Relaxed surfaces of Fe2Ir2Mg (P4/nmm)

Miller indices refer to the conventional cell with roughly a = 3.0 Å, c = 15.9 Å. A slab's termination, or an adsorbate's site, needn't be the most stable one. Unless it was free, the lattice is the bulk crystal's, which may come from another functional.

A (001) slab (4 Fe, 4 Ir and 2 Mg atoms, net moment 14.8 μB), relaxed in RPBE:
10
Lattice="3.0197 0 0 0 3.0197 0 0 0 28.2556" pbc="T T F"
Mg 0.755 0.755 7.195
Ir 2.265 2.265 8.842
Fe 0.755 0.755 10.33
Ir 2.265 2.265 11.896
Fe 0.755 0.755 13.432
Fe 2.265 2.265 14.824
Ir 0.755 0.755 16.36
Fe 2.265 2.265 17.925
Ir 0.755 0.755 19.414
Mg 2.265 2.265 21.061

A (001) slab with H added as an adsorbate (16 Fe, 1 H, 16 Ir and 8 Mg atoms, net moment 59.6 μB), relaxed in RPBE with the first 28 atoms held:
41
Lattice="6.0394 0 0 0 6.0394 0 0 0 28.2556" pbc="T T F"
Mg 0.755 0.755 5.945
Mg 3.775 0.755 5.945
Mg 0.755 3.775 5.945
Mg 3.775 3.775 5.945
Ir 2.265 2.265 7.592
Ir 5.284 2.265 7.592
Ir 2.265 5.284 7.592
Ir 5.284 5.284 7.592
Fe 0.755 0.755 9.08
Fe 3.775 0.755 9.08
Fe 0.755 3.775 9.08
Fe 3.775 3.775 9.08
Ir 2.265 2.265 10.646
Ir 5.284 2.265 10.646
Ir 2.265 5.284 10.646
Ir 5.284 5.284 10.646
Fe 0.755 0.755 12.182
Fe 3.775 0.755 12.182
Fe 0.755 3.775 12.182
Fe 3.775 3.775 12.182
Fe 2.265 2.265 13.574
Fe 5.284 2.265 13.574
Fe 2.265 5.284 13.574
Fe 5.284 5.284 13.574
Ir 0.755 0.755 15.11
Ir 3.775 0.755 15.11
Ir 0.755 3.775 15.11
Ir 3.775 3.775 15.11
Fe 2.259 2.259 16.67
Fe 5.29 2.259 16.67
Fe 2.259 5.29 16.67
Fe 5.29 5.29 16.67
Ir 3.775 3.775 18.136
Ir 3.775 0.755 18.171
Ir 0.755 3.775 18.171
Ir 0.755 0.755 18.25
Mg 2.31 2.31 19.818
Mg 5.239 2.31 19.818
Mg 2.31 5.239 19.818
Mg 5.239 5.239 19.818
H 0.755 0.755 19.936

A (001) slab with H added as an adsorbate (16 Fe, 1 H, 16 Ir and 8 Mg atoms, net moment 59 μB), relaxed in RPBE with the first 28 atoms held:
41
Lattice="6.0394 0 0 0 6.0394 0 0 0 28.2556" pbc="T T F"
Mg 0.755 0.755 5.945
Mg 3.775 0.755 5.945
Mg 0.755 3.775 5.945
Mg 3.775 3.775 5.945
Ir 2.265 2.265 7.592
Ir 5.284 2.265 7.592
Ir 2.265 5.284 7.592
Ir 5.284 5.284 7.592
Fe 0.755 0.755 9.08
Fe 3.775 0.755 9.08
Fe 0.755 3.775 9.08
Fe 3.775 3.775 9.08
Ir 2.265 2.265 10.646
Ir 5.284 2.265 10.646
Ir 2.265 5.284 10.646
Ir 5.284 5.284 10.646
Fe 0.755 0.755 12.182
Fe 3.775 0.755 12.182
Fe 0.755 3.775 12.182
Fe 3.775 3.775 12.182
Fe 2.265 2.265 13.574
Fe 5.284 2.265 13.574
Fe 2.265 5.284 13.574
Fe 5.284 5.284 13.574
Ir 0.755 0.755 15.11
Ir 3.775 0.755 15.11
Ir 0.755 3.775 15.11
Ir 3.775 3.775 15.11
Fe 2.275 2.265 16.675
Fe 5.274 2.265 16.675
Fe 2.303 5.284 16.696
Fe 5.247 5.284 16.696
Ir 0.755 0.76 18.098
Ir 0.755 3.77 18.098
Ir 3.775 0.805 18.223
Ir 3.775 3.725 18.223
Mg 2.255 5.284 19.759
Mg 5.294 5.284 19.759
Mg 2.155 2.265 19.967
Mg 5.394 2.265 19.967
H 0.755 2.265 21.385

A (001) slab (16 Fe, 16 Ir and 8 Mg atoms, net moment 59.5 μB), relaxed in RPBE with the first 28 atoms held:
40
Lattice="6.0394 0 0 0 6.0394 0 0 0 28.2556" pbc="T T F"
Mg 0.755 0.755 5.945
Mg 3.775 0.755 5.945
Mg 0.755 3.775 5.945
Mg 3.775 3.775 5.945
Ir 2.265 2.265 7.592
Ir 5.284 2.265 7.592
Ir 2.265 5.284 7.592
Ir 5.284 5.284 7.592
Fe 0.755 0.755 9.08
Fe 3.775 0.755 9.08
Fe 0.755 3.775 9.08
Fe 3.775 3.775 9.08
Ir 2.265 2.265 10.646
Ir 5.284 2.265 10.646
Ir 2.265 5.284 10.646
Ir 5.284 5.284 10.646
Fe 0.755 0.755 12.182
Fe 3.775 0.755 12.182
Fe 0.755 3.775 12.182
Fe 3.775 3.775 12.182
Fe 2.265 2.265 13.574
Fe 5.284 2.265 13.574
Fe 2.265 5.284 13.574
Fe 5.284 5.284 13.574
Ir 0.755 0.755 15.11
Ir 3.775 0.755 15.11
Ir 0.755 3.775 15.11
Ir 3.775 3.775 15.11
Fe 2.265 2.265 16.676
Fe 5.284 2.265 16.676
Fe 2.265 5.284 16.676
Fe 5.284 5.284 16.676
Ir 0.755 0.755 18.163
Ir 3.775 0.755 18.164
Ir 0.755 3.775 18.164
Ir 3.775 3.775 18.165
Mg 2.265 2.265 19.812
Mg 5.284 2.265 19.812
Mg 2.265 5.284 19.812
Mg 5.284 5.284 19.812
